Relaxed structures: P42/mnm RuO2(100) on Pnma Pd3B(001)

3 cells of RuO2(100) on 1 of Pd3B(001), with [01-1] along [100]; the film is strained by +0.9% and −1.0% in the plane and −0.2% along its normal. The learned potential PET-MAD placed the film on the substrate, for up to three pairs of terminations. DFT then relaxed up to 6 Å on each side of the interface, with the rest of the substrate held and the rest of the film rigid, and the same atoms of each slab alone.

The interface (10 B, 36 O, 30 Pd and 18 Ru atoms), relaxed in r2SCAN+rVV10:
94
Lattice="5.4737 0 0 0 7.6083 0 0 0 38.4" pbc="T T F"
Pd 2.971 1.903 6.831
Pd 4.433 4.304 6.834
Pd 4.435 7.111 6.836
B 0.408 5.708 6.907
Pd 1.747 4.311 7.465
Pd 1.749 7.102 7.462
Pd 0.22 1.903 7.628
B 3.281 5.708 8.034
B 2.069 1.9 8.651
Pd 5.231 5.704 9.144
Pd 3.689 0.547 9.252
Pd 3.69 3.254 9.251
Pd 0.966 0.536 9.96
Pd 0.965 3.266 9.96
Pd 2.51 5.704 10.025
B 4.867 1.902 10.485
B 0.604 5.707 11.124
Pd 2.945 1.902 11.565
Pd 4.489 4.346 11.65
Pd 4.489 7.066 11.65
Pd 0.208 1.908 12.445
Pd 1.755 4.344 12.373
Pd 1.755 7.061 12.368
B 3.354 5.713 12.914
B 2.124 1.928 13.525
Pd 3.722 3.249 14.048
Pd 5.285 5.697 13.971
Pd 3.703 0.544 14.086
Pd 0.986 0.559 14.754
Pd 0.995 3.255 14.817
Pd 2.544 5.659 14.882
B 4.825 1.918 15.361
B 0.635 5.5 15.966
Pd 4.567 6.982 16.389
Pd 2.994 1.851 16.472
Pd 4.486 4.22 16.476
Pd 1.843 7.001 17.117
Pd 0.177 1.855 17.23
Pd 1.74 4.326 17.327
B 3.422 5.711 17.718
O 2.737 2.74 18.539
O 0.816 0.383 18.688
O 4.218 5.564 18.765
Ru 4.329 3.538 19.434
Ru 2.48 1.059 19.517
Ru 0.642 6.151 19.503
O 4.183 1.769 20.244
O 0.503 4.323 20.238
O 2.295 6.867 20.302
O 3.238 4.309 20.827
O 1.405 1.796 20.872
O 5.053 6.869 20.889
Ru 5.248 1.035 21.699
Ru 1.607 3.573 21.674
Ru 3.42 6.095 21.677
O 3.62 0.267 22.556
O 5.452 2.817 22.551
O 1.802 5.333 22.553
O 2.72 2.802 23.048
O 4.547 5.333 23.046
O 0.89 0.265 23.065
Ru 2.495 1.044 23.929
Ru 4.32 3.58 23.925
Ru 0.673 6.112 23.924
O 4.089 1.829 24.823
O 0.44 4.365 24.823
O 2.265 6.901 24.823
O 1.351 1.834 25.242
O 3.175 4.37 25.242
O 5 6.907 25.242
Ru 5.244 1.028 26.15
Ru 1.595 3.564 26.15
Ru 3.419 6.101 26.15
O 3.648 0.245 27.029
O 5.473 2.782 27.029
O 1.824 5.318 27.029
O 0.912 0.248 27.509
O 2.736 2.784 27.509
O 4.561 5.32 27.509
Ru 2.518 1.023 28.392
Ru 4.342 3.559 28.392
Ru 0.693 6.095 28.392
O 4.124 1.799 29.269
O 0.475 4.335 29.269
O 2.3 6.871 29.269
O 1.411 1.78 29.783
O 3.235 4.316 29.783
O 5.06 6.852 29.783
Ru 5.187 1.068 30.638
Ru 1.538 3.604 30.638
Ru 3.362 6.14 30.638
O 3.819 0.127 31.562
O 0.17 2.663 31.562
O 1.994 5.199 31.562

The strained slab of P42/mnm RuO2(100) alone (36 O and 18 Ru atoms), relaxed in r2SCAN+rVV10:
54
Lattice="5.4737 0 0 0 7.6083 0 0 0 26.88" pbc="T T F"
O 1.094 0.15 6.908
O 2.918 2.686 6.908
O 4.743 5.222 6.908
Ru 2.452 1.101 7.85
Ru 4.276 3.637 7.85
Ru 0.627 6.173 7.851
O 4.157 1.811 8.697
O 0.507 4.346 8.696
O 2.332 6.883 8.696
O 1.39 1.828 9.222
O 3.214 4.363 9.222
O 5.039 6.9 9.222
Ru 5.254 1.054 10.088
Ru 1.605 3.59 10.088
Ru 3.429 6.126 10.088
O 3.64 0.283 10.966
O 5.464 2.819 10.966
O 1.815 5.355 10.967
O 2.726 2.819 11.45
O 0.901 0.283 11.45
O 4.55 5.356 11.45
Ru 2.498 1.065 12.332
Ru 4.323 3.601 12.332
Ru 0.674 6.137 12.332
O 4.093 1.851 13.227
O 0.444 4.387 13.227
O 2.269 6.923 13.227
O 1.355 1.857 13.646
O 3.179 4.393 13.646
O 5.004 6.929 13.646
Ru 5.248 1.051 14.554
Ru 1.599 3.587 14.554
Ru 3.423 6.123 14.554
O 3.652 0.268 15.432
O 0.003 2.804 15.432
O 1.828 5.34 15.432
O 0.916 0.271 15.913
O 2.74 2.807 15.913
O 4.565 5.343 15.913
Ru 2.522 1.046 16.796
Ru 4.347 3.582 16.796
Ru 0.698 6.118 16.796
O 4.129 1.821 17.673
O 0.48 4.357 17.673
O 2.304 6.893 17.673
O 1.415 1.802 18.187
O 3.24 4.338 18.187
O 5.064 6.874 18.187
Ru 5.191 1.09 19.042
Ru 1.542 3.626 19.042
Ru 3.367 6.162 19.042
O 3.823 0.15 19.966
O 0.174 2.686 19.966
O 1.999 5.222 19.966
